Relaxed crystal structures

CdSnAs2 (I-42d), relaxed in HSE06+D3:
{"group": "I-42d", "cell": {"a": 6.055, "c": 11.841}, "sites": [["Cd", "4a", 0, 0, 0], ["Sn", "4b", 0, 0, 0.5], ["As", "8d", 0.2545, 0.25, 0.125]]}

BeSnP2 (I-42d), relaxed in HSE06+D3:
{"group": "I-42d", "cell": {"a": 5.323, "c": 10.691}, "sites": [["Be", "4a", 0, 0, 0], ["Sn", "4b", 0, 0, 0.5], ["P", "8d", 0.1963, 0.25, 0.125]]}

MgSnAs2 (I-42d), relaxed in HSE06+D3:
{"group": "I-42d", "cell": {"a": 6.01, "c": 11.718}, "sites": [["Mg", "4a", 0, 0, 0], ["Sn", "4b", 0, 0, 0.5], ["As", "8d", 0.2496, 0.25, 0.125]]}

MgSnP2 (I-42d), relaxed in HSE06+D3:
{"group": "I-42d", "cell": {"a": 5.819, "c": 11.319}, "sites": [["Mg", "4a", 0, 0, 0], ["Sn", "4b", 0, 0, 0.5], ["P", "8d", 0.2527, 0.25, 0.125]]}
